MoRh6Ga (P4/mmm)

The starting structure is a guess, made by putting other elements into another crystal's structure, and relaxing or resizing it with learned potentials.

We optimised the atoms and lattice with plane-wave r2SCAN, keeping the symmetry. For comparison we relaxed it with the hybrid HSE06 and PBEsol.

Computing times, on virtual CPUs of a shared AMD EPYC server
Method | k-points | One run
r2SCAN | 7×7×10 | 57 s on 1 CPU
PBEsol | 7×7×10 | 42 s on 1 CPU
r2SCAN+SOC | 7×7×10 | 64 s on 2 CPUs
HSE06 | 6×6×8 | 48 s on 6 CPUs
One run is the wall time to compute the 8-atom cell from scratch, at fixed geometry with those k-points, plus any analysis of its bands, orbitals and charges, which differs between methods.

The resistivity is only the part that phonons cause in a perfect, ordered crystal, by the Boltzmann equation with harmonic phonons and no thermal expansion. In tests, half of 74 compounds measured 1.1 to 2 times r2SCAN's value, or 1.2 to 2.1 times PBEsol's, in part from their defects. A quarter measured more, carbides often several times as much, and a few about a third less than was computed. The mean over directions is the inverse of the mean conductivity, and is near a polycrystal's value. HSE06 tends to make a metal's bands too wide and its moments too large, so a GGA is often nearer to measurement.

The crystal is tetragonal (P4/mmm). Its primitive cell in JSON:
{"lattice_angstrom": [[5.4037, 0.0, 0.0], [0.0, 5.4037, 0.0], [0.0, 0.0, 3.8044]], "species": ["Ga", "Mo", "Rh", "Rh", "Rh", "Rh", "Rh", "Rh"], "fractional": [[0.5, 0.5, 0.0], [0.0, 0.0, 0.0], [0.0, 0.5, 0.0], [0.5, 0.0, 0.0], [0.247, 0.247, 0.5], [0.753, 0.753, 0.5], [0.753, 0.247, 0.5], [0.247, 0.753, 0.5]]}

At 0 K, r2SCAN finds no imaginary vibration in a supercell of 128 atoms.

Property | r2SCAN | HSE06 | PBEsol
Formation energy (eV/atom) | −0.330 | −0.436 | −0.325
Volume per atom (Å³) | 13.89 | 13.68 | 13.69
Resistivity from phonons at 300 K (mean over directions), in μΩ cm | 14.9 | n/a | 14.3
Bulk modulus (GPa) | n/a | n/a | 274

It has no band gap in r2SCAN, and the states at the Fermi level are mainly Rh d. It has none in HSE06 either.